Relaxed structures from a DFT study of cyclo[CH(SiI3)CHCHCHCH] adsorbed on Si-terminated hexagonal MoSi2(10-11)

They can include metastable forms and reference structures, such as a clean host or a free molecule. Learned potentials proposed many of the starting structures, and made any amorphous part.

A slab (C5H5I3Mo18Si43), relaxed in rev-vdW-DF2 with the first 27 atoms held:
74
Lattice="10.3614 0 0 -1.1248 10.3002 0 0 0 25" pbc="T T F"
Si 4.466 0.665 6
Si 9.451 2.389 6.018
Si 7.545 4.098 6
Si 2.169 5.822 6.018
Si 0.262 7.532 6
Si 5.248 9.255 6.018
Si 1.502 1.751 6.596
Si 4.58 5.184 6.596
Si 7.659 8.617 6.596
Si 7.383 1.099 7.139
Mo 5.476 2.832 7.148
Si 0.1 4.532 7.139
Mo 8.555 6.265 7.148
Si 3.179 7.965 7.139
Mo 1.273 9.699 7.148
Mo 9.818 0.487 7.717
Mo 2.536 3.92 7.717
Mo 5.614 7.354 7.717
Si 3.408 1.566 8.296
Mo 8.417 3.292 8.287
Si 6.487 4.999 8.296
Mo 1.134 6.726 8.287
Si -0.796 8.433 8.296
Mo 4.213 10.159 8.287
Si 0.491 2.657 8.839
Si 3.57 6.09 8.839
Si 6.649 9.524 8.839
Si 1.387 0.373 9.377
Si 6.37 2.107 9.419
Si 4.465 3.802 9.375
Si 9.444 5.551 9.419
Si 7.542 7.241 9.372
Si 2.15 8.951 9.427
Si 8.767 1.472 10.07
Si 1.481 4.918 10.078
Si 4.563 8.338 10.082
Si 4.286 0.82 10.509
Mo 5.416 5.986 10.479
Mo 8.489 9.42 10.482
Mo 2.337 2.542 10.585
Si 7.348 4.275 10.577
Si 0.076 7.699 10.589
Mo 9.745 3.643 11.147
Mo 6.704 0.189 11.161
Mo 2.511 7.045 11.227
Mo 5.276 3.029 11.607
Mo 8.338 6.486 11.603
Mo 1.053 9.896 11.599
Si 0.274 1.258 11.818
Si 3.431 4.708 11.803
Si 6.468 8.143 11.842
Si 7.678 2.412 12.222
Si 3.437 9.347 12.242
Si 0.347 5.84 12.266
Si 1.337 3.572 12.744
Si 8.769 0.006 12.845
Si 3.46 1.588 12.798
Si 6.325 5.148 12.819
Si 4.593 6.871 12.836
Si 9.364 8.583 12.822
H 0.766 10.241 14.38
C 2.795 1.959 14.595
C 1.737 3.1 14.587
H 2.116 4.032 15.042
C 2.057 0.719 15.171
H 3.666 2.253 15.205
C 0.559 2.531 15.308
H 10.013 3.108 15.498
C 0.73 1.239 15.632
I 4.226 9.726 15.621
H -0.017 0.607 16.116
Si 1.901 10.026 16.452
I 0.839 7.803 16.616
I 3.094 0.865 18.626

A slab (C5H5I3Mo18Si43), relaxed in rev-vdW-DF2 with the first 27 atoms held:
74
Lattice="10.3614 0 0 -1.1248 10.3002 0 0 0 25" pbc="T T F"
Si 4.466 0.665 6
Si 9.451 2.389 6.018
Si 7.545 4.098 6
Si 2.169 5.822 6.018
Si 0.262 7.532 6
Si 5.248 9.255 6.018
Si 1.502 1.751 6.596
Si 4.58 5.184 6.596
Si 7.659 8.617 6.596
Si 7.383 1.099 7.139
Mo 5.476 2.832 7.148
Si 0.1 4.532 7.139
Mo 8.555 6.265 7.148
Si 3.179 7.965 7.139
Mo 1.273 9.699 7.148
Mo 9.818 0.487 7.717
Mo 2.536 3.92 7.717
Mo 5.614 7.354 7.717
Si 3.408 1.566 8.296
Mo 8.417 3.292 8.287
Si 6.487 4.999 8.296
Mo 1.134 6.726 8.287
Si -0.796 8.433 8.296
Mo 4.213 10.159 8.287
Si 0.491 2.657 8.839
Si 3.57 6.09 8.839
Si 6.649 9.524 8.839
Si 1.384 0.375 9.375
Si 6.354 2.086 9.425
Si 4.466 3.806 9.379
Si 9.449 5.542 9.42
Si 7.544 7.237 9.375
Si 2.16 8.986 9.419
Si 8.767 1.474 10.083
Si 1.484 4.907 10.073
Si 4.557 8.348 10.077
Mo 2.334 2.556 10.482
Si 7.368 4.253 10.509
Mo 8.495 9.424 10.48
Si 4.276 0.829 10.595
Mo 5.414 5.974 10.583
Si 0.062 7.71 10.575
Mo 2.457 7.078 11.138
Mo 6.712 0.181 11.215
Mo 9.786 3.623 11.164
Mo 5.26 3.028 11.601
Mo 8.353 6.464 11.601
Mo 1.057 9.921 11.606
Si 0.316 1.281 11.839
Si 3.357 4.688 11.82
Si 6.486 8.136 11.808
Si 7.645 2.462 12.232
Si 0.392 5.85 12.223
Si 3.435 9.257 12.262
Si 3.215 1.733 12.831
Si 6.523 4.986 12.788
Si 4.399 6.982 12.755
Si 9.414 8.584 12.814
Si 7.662 10.299 12.837
Si 1.491 3.45 12.85
H 7.887 6.718 14.474
C 6.028 5.525 14.584
C 4.751 6.418 14.579
H 3.853 5.883 14.932
H 5.829 4.596 15.146
C 7.141 6.389 15.239
C 5.124 7.594 15.429
I 8.726 3.179 15.669
H 4.415 8.387 15.677
C 6.419 7.587 15.783
H 6.919 8.373 16.351
Si 8.262 5.484 16.47
I 0.045 6.716 16.527
I 7.236 5.363 18.698

A slab (C5H5I3Mo18Si43), relaxed in rev-vdW-DF2 with the first 27 atoms held:
74
Lattice="10.3614 0 0 -1.1248 10.3002 0 0 0 25" pbc="T T F"
Si 4.466 0.665 6
Si 9.451 2.389 6.018
Si 7.545 4.098 6
Si 2.169 5.822 6.018
Si 0.262 7.532 6
Si 5.248 9.255 6.018
Si 1.502 1.751 6.596
Si 4.58 5.184 6.596
Si 7.659 8.617 6.596
Si 7.383 1.099 7.139
Mo 5.476 2.832 7.148
Si 0.1 4.532 7.139
Mo 8.555 6.265 7.148
Si 3.179 7.965 7.139
Mo 1.273 9.699 7.148
Mo 9.818 0.487 7.717
Mo 2.536 3.92 7.717
Mo 5.614 7.354 7.717
Si 3.408 1.566 8.296
Mo 8.417 3.292 8.287
Si 6.487 4.999 8.296
Mo 1.134 6.726 8.287
Si -0.796 8.433 8.296
Mo 4.213 10.159 8.287
Si 0.491 2.657 8.839
Si 3.57 6.09 8.839
Si 6.649 9.524 8.839
Si 1.387 0.369 9.376
Si 6.364 2.118 9.418
Si 4.462 3.808 9.372
Si 9.432 5.519 9.425
Si 7.546 7.24 9.378
Si 2.166 8.974 9.422
Si 8.764 1.48 10.07
Si 1.483 4.909 10.088
Si 4.563 8.34 10.072
Mo 2.335 2.556 10.481
Mo 5.41 5.988 10.481
Si 0.086 7.682 10.514
Si 4.266 0.844 10.576
Si 7.355 4.265 10.588
Mo 8.497 9.406 10.583
Mo 6.666 0.21 11.142
Mo 9.788 3.611 11.216
Mo 2.503 7.058 11.178
Mo 5.259 3.054 11.598
Mo 8.337 6.458 11.601
Mo 1.072 9.896 11.608
Si 0.345 1.277 11.802
Si 3.395 4.711 11.835
Si 6.437 8.12 11.814
Si 0.358 5.902 12.242
Si 3.476 9.291 12.227
Si 7.634 2.401 12.255
Si 8.625 0.132 12.729
Si 3.245 1.714 12.817
Si 1.506 3.441 12.84
Si 6.296 5.159 12.822
Si 4.571 6.876 12.84
Si -0.755 8.431 12.802
H 5.728 9.15 14.54
C 9.005 8.909 14.63
C 7.834 9.927 14.552
H 9.236 0.565 15.064
H -0.462 9.323 15.125
C 6.608 9.234 15.217
C 8.423 7.731 15.329
H 8.997 6.825 15.532
C 7.121 7.886 15.619
I 6.375 2.154 15.759
H 6.483 7.132 16.081
Si 5.889 10.238 16.66
I 3.865 9.076 17.456
I 8.693 0.184 18.438
